Relaxed point defects in Zr3Sb (I-4)

Each is one defect in a periodic cell, named by the atoms that it adds and removes. Nearby atoms may have rearranged, and its site needn't be the most stable one. Unless it was free, the lattice is the bulk crystal's, which may come from another functional.

One interstitial O atom (OSb12Zr36), relaxed in r2SCAN with the lattice free:
49
Lattice="-0.0031 -11.4161 0.0119 -5.72 5.6975 8.5844 -22.8848 -0.0242 17.1815" pbc="T T T"
Zr -0.933 -1.203 1.214
Sb -3.32 -0.402 2.715
Zr -4.791 -4.505 4.054
Zr -3.292 -7.771 4.163
Zr -7.342 -11.146 5.6
Zr -4.114 -0.349 5.601
Sb -6.136 -2.434 5.862
Sb -5.305 2.38 5.881
Zr -8.976 -2.113 7.096
Zr -7.823 -8.181 7.235
Zr -6.936 -4.797 7.394
Sb -8.094 0.385 8.45
Zr -9.806 -5.992 8.462
Sb -11.052 -3.319 8.747
Zr -5.992 -1.637 8.655
Zr -8.192 -3.598 9.967
Zr -9.321 2.451 10.088
Zr -10.256 -0.905 10.206
Zr -12.662 0.913 10.242
Sb -13.833 -5.317 11.304
Zr -11.724 -7.349 11.593
Zr -11.157 -4.087 11.6
Zr -12.37 -1.213 12.655
Zr -13.91 2.084 12.804
Zr -15.071 -3.278 12.965
Zr -15.92 -6.664 13.128
Sb -14.759 -0.416 14.162
Zr -17.42 -1.699 14.419
Zr -16.878 1.616 14.464
Zr -18.084 -6.91 15.509
Zr -16.156 -4.563 15.544
Zr -20.782 -8.974 15.826
Zr -19.663 -3.654 15.792
Sb -20.483 -6.169 17.038
Zr -18.791 0.242 17.039
Zr -22.609 -4.113 17.341
Sb -17.538 -2.434 17.313
Zr -21.932 1.16 18.363
Zr -20.414 -2.129 18.554
Zr -19.276 3.21 18.688
Zr -21.227 -5.98 19.9
Zr -24.524 -5.461 19.92
Sb -23.21 3.316 20.056
Sb -22.484 -3.335 20.209
Zr -24.986 -2.49 21.551
Zr -24.057 0.918 21.624
O -24.757 2.703 22.556
Sb -25.287 -5.325 22.774
Zr -27.428 4.757 24.577
